Relaxed structures: amorphous Sn65Zn18Hf17 oxide

A learned potential made each cell by melting and quenching, and DFT then relaxed it at 0 K.

A cell of the glass, with its volume free (Hf6O64Sn23Zn6), relaxed in r2SCAN+rVV10:
99
Lattice="10.7872 0 0 0 10.7872 0 0 0 10.7872" pbc="T T T"
O 2.815 1.415 0.34
O 3.633 7.957 0.516
Zn 7.197 1.755 0.708
O 6.941 3.792 0.81
O 9.908 5.32 0.787
O 1.323 3.555 0.896
Sn 10.014 9.998 0.911
O 1.342 9.94 1.01
Sn 10.413 2.371 1.104
O 5.489 5.907 1.284
O 5.75 0.611 1.404
O 4.063 3.549 1.392
O 7.489 8.354 1.477
O 9.025 0.954 1.601
Sn 1.359 5.512 1.552
Sn 5.495 7.876 1.595
O 0.731 7.455 1.898
Sn 2.511 8.576 2.035
Hf 2.73 2.287 2.22
Hf 5.694 4.005 2.466
O 4.387 9.311 2.515
O 9.404 3.258 2.639
Sn 9.083 5.263 2.598
O 0.797 1.706 2.694
O 2.895 6.37 2.663
O 9.75 9.383 2.792
O 0.207 5.085 3.237
Sn 5.335 0.296 3.361
Zn 8.182 1.564 3.436
O 6.217 2.275 3.362
O 7.347 4.939 3.423
O 3.442 0.953 3.488
Sn 7.912 8.735 3.495
O 2.321 3.779 3.632
O 9.08 7 3.643
O 7.268 10.606 3.633
O 6.13 7.718 3.683
Sn 0.104 7.914 3.765
O 1.776 9.134 3.792
Hf 0.328 3.14 4.182
O 4.99 4.913 4.171
Sn 3.084 5.526 4.522
Zn 1.94 0.104 4.62
O 9.385 2.122 4.883
O 1.126 6.59 5.083
Sn 6.728 5.136 5.344
O 4.971 10.194 5.288
O 1.388 1.767 5.402
O 3.599 7.379 5.366
O 10.568 9.014 5.392
O 7.696 8.69 5.56
Sn 5.518 8.233 5.653
O 0.413 4.04 6.038
O 8.738 5 5.96
O 6.733 3.359 6.25
O 3.207 4.484 6.264
Sn 1.838 8.033 6.303
O 2.291 9.934 6.389
Sn 8.782 3.022 6.504
O 5.972 6.474 6.497
Zn 10.439 5.729 6.666
Sn 9.239 8.915 6.884
O 4.642 1.676 7.15
Sn 1.372 2.635 7.216
Sn 3.944 10.684 7.183
O 0.085 7.587 7.419
O 4.766 8.836 7.514
O 7.874 1.553 7.611
O 10.069 10.407 7.838
O 10.227 2.515 7.898
O 2.517 6.954 8.007
Hf 6.099 2.521 8.145
Sn 3.489 5.154 8.06
O 2.157 1.076 8.221
O 8.01 8.136 8.189
O 2.072 3.866 8.679
O 10.241 5.583 8.73
O 7.269 4.194 8.842
Sn 9.249 0.983 8.978
O 4.685 3.779 9.227
O 4.752 6.311 9.155
Hf 3.863 8.177 9.295
O 1.823 8.889 9.318
O 3.9 10.315 9.347
Hf 0.559 7.221 9.44
O 6.405 1.388 9.706
Sn 8.922 4.734 9.88
Sn 1.957 0.042 9.959
Sn 7.853 8.323 10.122
Zn 3.015 3.123 10.249
O 9.175 2.761 10.323
Sn 5.976 5.109 10.259
O 7.651 6.284 10.339
O 5.821 8.635 10.32
O 8.441 10.333 10.293
O 0.055 0.798 10.392
O 1.79 6.094 10.486
O 9.951 8.238 10.529
Zn 5.42 10.687 10.495

A cell of the glass, with its volume free (Hf6O65Sn23Zn7), relaxed in r2SCAN+rVV10:
101
Lattice="10.8356 0 0 0 10.8356 0 0 0 10.8356" pbc="T T T"
O 2.525 9.955 0.24
Sn 7.029 8.886 0.348
Zn 0.689 9.324 0.34
Sn 10.295 6.462 0.393
O 4.08 4.375 0.572
O 9.148 2.149 0.725
O 1.74 2.302 0.731
O 4.363 1.383 0.762
Sn 7.918 3.846 0.917
O 10.768 0.176 0.952
O 1.119 5.357 1.104
O 6.554 2.395 1.159
Sn 4.993 6.116 1.24
O 3.34 7.407 1.199
Sn 2.658 0.643 1.501
Sn 8.74 0.292 1.562
O 6.122 7.781 1.751
O 6.511 5.034 1.914
O 0.533 7.79 1.905
O 8.714 9.147 1.883
O 9.042 6.536 1.962
O 6.707 10.566 1.975
Sn 2.05 6.539 2.536
Hf 5.485 1.245 2.615
O 4.062 10.406 2.555
O 8.828 4.02 2.682
O 3.854 5.62 2.857
Zn 5.525 9.169 2.999
O 3.975 2.516 3.131
Zn 7.667 5.728 3.217
Sn 9.626 8.027 3.188
O 1.9 0.59 3.397
O 9.358 0.971 3.357
O 6.967 2.037 3.887
Sn 3.64 4.085 4.132
O 1.753 4.857 4.115
O 2.584 7.628 4.134
Hf 8.761 2.828 4.21
O 10.769 9.374 4.243
Sn 0.206 0.548 4.323
O 5.158 0.333 4.548
O 7.953 7.201 4.485
Zn 3.382 10.444 4.474
O 10.807 2.649 4.577
O 10.535 6.837 4.624
O 5.237 8.315 4.749
O 7.724 9.976 4.903
O 8.05 4.559 5.186
O 4.912 5.184 5.217
Sn 1.107 8.112 5.449
Sn 6.761 0.784 5.608
Sn 0.919 3.977 5.74
Sn 4.131 6.983 5.72
Sn 6.889 8.539 5.941
O 2.45 9.573 5.913
O 2.837 3.35 6.02
Sn 9.044 6.147 5.964
O 8.528 1.72 6.108
O 0.578 0.442 6.281
O 5.704 2.408 6.338
Zn 6.422 4.236 6.252
O 2.352 6.764 6.585
O 10.76 5.445 6.731
O 8.529 7.817 6.943
O 5.792 7.119 7.047
O 6.294 10.202 7.126
O 10.822 3.074 7.268
O 0.265 8.642 7.251
Sn 10 1.213 7.453
Sn 4.113 2.757 7.488
O 3.479 0.795 7.745
O 8.173 5.216 7.754
Hf 1.858 10.113 7.838
O 5.247 4.522 7.859
O 8.921 10.448 8.102
Zn 1.354 6.852 8.293
O 3.689 9.102 8.251
Sn 9.844 4.39 8.635
Sn 9.391 8.53 8.622
Sn 5.008 10.544 8.596
Hf 6.398 5.921 8.802
O 0.625 0.646 8.916
O 9.158 2.327 8.993
O 5.862 1.496 9.07
O 10.478 6.338 9.1
Zn 7.75 0.987 9.253
O 3.417 3.077 9.314
O 1.576 8.617 9.298
O 7.61 7.714 9.549
O 2.577 6.16 9.632
O 0.574 3.654 9.731
O 6.646 4.301 10.118
O 5.142 6.751 10.127
Hf 3.401 8.179 10.153
O 5.258 9.449 10.272
Sn 0.067 1.812 10.541
Hf 5.172 2.859 10.531
Sn 2.281 4.358 10.516
O 9.98 8.383 10.522
O 9.176 4.869 10.6
O 8.037 10.507 10.577

A cell of the glass, with its volume free (Hf6O64Sn23Zn6), relaxed in r2SCAN+rVV10:
99
Lattice="10.8879 0 0 0 10.8879 0 0 0 10.8879" pbc="T T T"
O 5.116 7.17 0.115
O 0.467 0.023 0.281
Hf 9.445 10.173 0.364
O 5.044 10.249 0.569
Sn 4.16 1.188 1.048
O 5.973 1.959 1.132
O 8.116 3.557 1.124
O 8.84 1.069 1.231
O 2.551 5.842 1.232
O 5.407 4.869 1.345
O 10.466 4.473 1.545
O 0.659 2.132 1.587
Sn 1.62 3.998 1.645
O 7.83 9.247 1.571
Zn 7.634 6.249 1.918
Sn 4.366 6.533 1.993
Sn 5.877 9.264 2.033
O 3.433 2.965 2.122
O 10.388 9.528 2.179
O 2.868 0.269 2.328
Hf 0.787 0.211 2.363
O 3.835 8.463 2.361
Hf 9.527 2.656 2.454
Sn 6.393 3.439 2.453
O 6.182 7.405 2.621
O 9.046 6.842 3.196
Sn 8.92 8.791 3.242
O 7.638 2.102 3.321
O 7.131 5.008 3.393
O 5.311 10.641 3.479
O 1.549 4.015 3.618
O 10.317 1.036 3.663
O 4.052 5.562 3.741
Sn 3.438 9.826 3.769
O 1.48 9.883 3.978
O 5.28 2.702 4.142
O 9.642 3.852 4.108
Sn 3.338 3.293 4.197
O 7.832 10.299 4.167
Hf 6.506 1.071 4.664
Sn 8.617 5.472 4.69
O 1.546 7.264 5.03
O 9.83 8.874 5.059
O 2.73 1.633 5.166
Zn 0.447 4.198 5.172
O 4.119 8.6 5.216
Sn 9.346 0.202 5.313
Sn 3.345 6.629 5.261
O 7.263 6.851 5.593
Sn 0.894 9.008 5.72
O 8.168 1.708 5.79
O 2.72 4.552 5.768
O 10.291 5.69 5.939
O 7.722 4.343 6.227
O 0.138 10.882 6.224
Zn 8.278 8.315 6.35
O 5.82 0.265 6.49
O 0.001 2.72 6.521
O 2.403 10.161 6.659
Sn 1.572 1.295 6.789
Sn 6.261 5.582 6.84
Zn 4.385 9.864 6.787
O 4.4 6.337 6.893
O 8.419 10.106 6.933
Sn 9.022 3.098 7.164
O 5.134 3.844 7.204
O 0.656 8.236 7.6
Sn 3.221 4.367 7.713
O 8.931 7.253 7.811
Sn 10.655 6.272 7.851
O 2.316 2.624 8.124
O 1.717 5.688 8.091
Sn 7.097 10.844 8.213
O 7.853 2.023 8.311
Zn 5.782 2.56 8.391
O 9.501 4.611 8.455
O 3.88 9.606 8.619
O 1.066 0.396 8.678
O 6.541 6.251 8.678
Sn 1.91 9.421 8.73
O 6.601 8.966 8.941
O 5.905 1.017 9.459
O 3.83 5.089 9.537
Sn 7.952 7.586 9.481
O 8.335 0.104 9.83
O 6.614 3.65 9.833
O 10.838 6.177 9.975
Zn 4.846 8.839 10.008
O 9.848 2.613 10.147
Sn 2.005 6.034 10.142
O 2.237 8.025 10.114
Hf 1.013 1.844 10.178
Sn 5.734 5.326 10.283
O 9.45 8.473 10.306
O 1.456 3.94 10.513
O 2.884 1.469 10.559
Hf 7.695 1.952 10.567
Sn 9.641 4.61 10.585
O 7.958 6.024 10.88

A cell of the glass, with its volume free (Hf6O64Sn23Zn6), relaxed in r2SCAN+rVV10:
99
Lattice="10.8164 0 0 0 10.8164 0 0 0 10.8164" pbc="T T T"
O 0.223 3.269 0.274
Sn 2.221 2.925 0.446
O 2.968 4.813 0.415
O 9.534 5.488 0.388
Zn 10.082 7.374 0.397
O 1.88 9.823 0.613
Sn 0.264 0.063 0.769
O 4.592 9.104 0.84
Sn 6.406 8.232 0.92
Sn 4.772 0.356 1.025
Hf 7.589 5.289 0.992
O 1.057 7.246 1.138
O 8.274 7.461 1.359
O 8.696 1.757 1.452
O 6.094 3.906 1.609
O 5.863 6.425 1.563
O 1.014 1.598 1.907
Hf 4.367 5.029 1.946
Sn 2.803 8.71 1.853
O 3.409 2.908 2.118
O 10.169 9.711 2.138
Sn 10.304 3.142 2.244
O 8.552 4.163 2.442
O 3.279 6.835 2.441
O 5.903 1.089 2.453
O 6.894 9.464 2.45
O 3.534 10.665 2.588
Hf 7.168 2.597 2.656
O 0.884 4.485 2.655
Sn 1.003 6.401 2.973
Sn 8.622 8.619 3.096
Sn 2.934 1.576 3.549
O 10.065 7.185 3.533
O 1.772 8.63 3.648
O 4.562 4.644 3.82
Zn 0.294 9.982 3.899
Zn 5.601 10.51 4.035
O 9.98 2.49 4.152
O 1.424 0.571 4.488
O 7.516 7.567 4.508
O 7.063 2.623 4.625
O 1.969 6.168 4.727
O 4.832 8.802 4.66
O 9.327 9.739 4.673
O 4.438 1.215 4.806
O 2.253 3.068 4.815
Sn 3.063 7.899 5.046
Zn 9.188 6.712 5.249
Sn 3.384 4.716 5.35
O 8.446 5.043 5.361
Sn 0.68 2.065 5.603
O 6.734 0.199 5.735
Hf 8.731 3.283 5.78
O 4.354 6.57 5.882
Sn 6.115 7.614 5.928
Sn 5.694 2.026 6.144
Hf 8.498 10.361 6.407
O 9.72 1.238 6.479
O 10.665 3.624 6.536
O 10.537 6.961 6.591
O 4.553 3.662 6.652
O 2.265 8.506 6.796
O 7.808 8.547 7.044
O 2.446 5.124 7.065
Zn 0.538 5.285 7.082
O 7.226 2.971 7.21
O 1.573 1.176 7.283
O 6.603 6.237 7.396
O 5.236 8.778 7.454
O 10.343 9.874 7.533
O 4.878 1.105 7.812
Sn 0.346 8.144 7.985
O 7.739 0.346 8.328
O 8.817 5.251 8.307
Sn 10.654 0.844 8.391
Sn 3.512 8.23 8.385
Sn 6.928 4.481 8.536
Sn 3.68 4.56 8.49
Hf 7.907 7.294 8.675
Sn 5.94 10.326 8.677
Sn 3.037 1.102 8.764
O 9.588 2.428 8.955
O 2.496 3.069 9.146
O 0.722 5.445 9.089
O 3.811 6.468 9.238
O 3.892 10.055 9.227
O 5.267 3.89 9.369
O 9.703 7.851 9.373
O 1.736 8.128 9.358
Sn 10.009 4.323 9.672
O 1.244 0.83 9.824
O 6.762 8.703 9.794
O 7.007 6.074 10.018
O 9.621 0.079 10.209
Sn 8.142 1.503 10.223
O 7.827 3.564 10.291
Zn 1.934 6.303 10.376
O 6.303 0.553 10.492
O 3.629 1.484 10.722

A cell of the glass, with its volume free (Hf6O65Sn23Zn7), relaxed in r2SCAN+rVV10:
101
Lattice="10.7147 0 0 0 10.7147 0 0 0 10.7147" pbc="T T T"
O 0.002 8.998 0.222
O 7.636 4.347 0.322
Sn 6.34 7.991 0.327
Sn 4.894 1.386 0.453
O 2.666 5.426 0.784
O 0.05 6.481 0.822
O 1.017 3.1 1.021
O 7.958 7.042 0.965
Sn 1.758 9.937 1.227
O 3.265 0.681 1.329
Zn 10.008 2.079 1.288
O 4.956 7.071 1.478
Sn 0.843 4.899 1.704
Sn 9.633 8.075 1.659
O 6.19 9.472 1.94
O 0.623 0.642 2.069
Sn 7.913 5.274 2.098
O 8.88 9.857 2.248
O 5.785 1.518 2.252
Zn 2.054 2.028 2.266
O 9.68 4.196 2.333
O 3.611 3.303 2.354
Hf 3.904 5.414 2.419
O 0.611 8.714 2.667
O 3.018 9.022 2.669
O 6.017 5.015 2.777
Sn 7.328 0.308 2.893
O 8.78 1.75 2.853
O 9.092 6.741 3.122
Sn 4.898 8.432 3.075
O 1.822 5.729 3.202
Zn 10.381 10.442 3.489
Sn 4.669 2.442 3.788
O 3.85 6.9 3.886
Hf 1.912 7.721 3.911
O 0.713 2.551 4.034
O 6.464 7.475 4.06
Sn 9.459 3.12 4.209
O 8.046 4.69 4.262
O 3.149 1.176 4.489
O 6.367 1.79 4.541
O 4.295 4.462 4.457
O 7.995 10.231 4.699
O 5.24 9.601 4.811
Sn 6.23 5.559 4.857
O 0.14 7.662 4.946
Sn 9.423 6.297 5.05
O 10.42 4.571 5.27
O 0.115 0.212 5.355
O 2.328 9.05 5.376
Hf 6.984 8.721 5.643
Sn 1.477 1.83 5.714
O 8.69 2.128 5.891
Sn 3.727 10.393 5.875
O 7.642 6.72 6.018
O 6.063 4.106 6.22
Sn 3.703 4.951 6.353
O 1.961 5.868 6.356
O 4.882 6.556 6.423
Sn 9.15 0.155 6.467
Sn 6.7 2.201 6.471
O 2.906 3.122 6.472
Zn 0.735 8.439 6.542
O 4.838 1.207 6.686
O 8.852 8.856 6.767
O 9.885 6.349 7.042
O 7.209 0.276 7.217
O 2.342 0.682 7.235
O 0.321 2.797 7.222
Sn 0.477 4.843 7.178
O 6.356 8.45 7.554
O 3.856 9.206 7.567
Hf 8.209 7.108 8.141
Hf 3.98 2.373 8.184
O 9.982 0.397 8.275
O 4.331 4.481 8.271
Sn 4.616 7.43 8.282
O 1.054 8.783 8.32
O 6.227 2.59 8.384
O 8.038 5.051 8.488
O 2.878 6.649 8.929
Sn 2.596 10.013 8.915
Sn 6.343 10.241 8.9
Sn 0.495 1.9 9.091
O 2.28 2.839 9.172
O 0.56 5.14 9.189
O 4.228 0.609 9.285
O 9.765 7.414 9.252
Zn 9.739 9.514 9.349
Sn 6.317 4.346 9.416
O 6.091 6.466 9.425
Zn 2.838 4.669 9.741
O 7.742 8.912 9.661
Zn 9.346 4.457 9.827
Hf 1.03 7.266 9.803
O 5.054 8.887 9.808
O 1.368 0.388 10.044
O 9.678 2.564 10.12
O 4.792 3.242 10.375
O 6.617 0.622 10.521
O 2.497 8.713 10.522

A cell of the glass, with its volume free (Hf6O64Sn23Zn6), relaxed in r2SCAN+rVV10:
99
Lattice="10.6851 0 0 0 10.6851 0 0 0 10.6851" pbc="T T T"
O 2.047 2.438 0.004
O 6.028 10.014 0.239
O 9.82 2.108 0.405
O 6.993 2.152 0.44
Zn 0.336 3.664 0.363
Sn 6.454 4.154 0.354
O 7.403 7.776 0.414
O 10.127 9.159 0.449
Zn 8.082 9.614 0.446
O 4.193 1.131 1.115
Sn 3.544 3.19 1.063
O 2.466 4.821 1.235
O 1.587 7.475 1.194
O 1.702 0.075 1.405
Sn 8.76 6.591 1.52
Sn 6.157 0.811 1.726
O 10.247 5.089 1.663
O 4.545 7.463 1.731
O 5.132 4.044 1.881
O 7.438 5.11 1.883
Sn 0.693 9.039 2.003
O 8.02 0.071 2.155
Sn 9.767 1.377 2.224
Sn 2.821 6.395 2.29
O 9.834 7.811 2.745
Sn 3.17 0.305 2.812
O 0.714 2.525 3.04
O 7.238 7.985 2.998
O 5.005 10.105 3.029
O 3.279 2.43 3.067
O 8.931 2.917 3.086
O 10.267 10.333 3.17
O 6.204 2.113 3.433
Sn 10.511 4.421 3.498
Sn 5.332 8.129 3.531
O 2.165 9.244 3.474
Sn 7.385 3.98 3.676
O 1.454 5.68 3.72
Sn 8.651 9.151 3.817
O 3.726 6.929 4.059
O 8.838 5.287 4.313
Sn 4.641 3.069 4.413
O 5.701 4.785 4.481
O 2.862 0.701 4.776
Sn 1.591 2.331 4.944
O 7.585 10.252 5.095
O 2.981 3.96 5.221
O 0.368 0.686 5.347
O 0.141 3.709 5.443
O 5.869 7.854 5.419
Hf 2.509 6.021 5.485
O 1.206 7.798 5.53
Sn 1.675 9.759 5.481
O 7.672 3.093 5.564
O 8.956 8.079 5.569
O 5.064 1.991 6.059
Zn 5.764 5.901 6.116
Hf 7.088 1.227 6.241
Zn 8.973 4.335 6.152
Hf 7.247 8.593 6.709
O 1.146 5.781 6.88
Sn 10.419 7.383 6.891
O 2.981 9.607 6.935
O 1.668 2.196 7.03
O 3.749 6.629 7.076
O 10.66 9.642 7.117
Sn 0.048 1.045 7.347
O 8.766 1.167 7.302
O 6.469 10.282 7.333
O 7 6.666 7.396
O 5.516 4.459 7.477
O 9.509 5.541 7.525
Hf 0.985 4.055 7.891
Sn 4.675 2.661 7.977
O 3.029 3.987 8.11
O 8.864 8.117 8.24
O 6.599 1.968 8.28
Sn 3.147 8.301 8.38
O 10.157 2.771 8.462
O 0.962 7.847 8.702
O 5.239 8.468 8.682
Sn 4.328 5.422 8.761
O 4.004 1.025 8.868
Sn 8.108 6.083 8.946
Zn 5.566 10.52 9.004
O 0.823 0.298 9.135
Sn 10.228 9.386 9.171
Hf 8.41 2.019 9.344
O 8.646 10.683 9.597
O 7.946 4.141 9.653
O 0.905 4.821 9.653
O 3.504 6.835 9.851
O 4.724 3.656 9.985
O 6.056 5.993 9.966
O 3.192 9.386 10.107
Sn 2.526 0.563 10.188
O 9.491 6.504 10.332
Zn 0.863 6.579 10.292
Hf 5.415 7.975 10.615
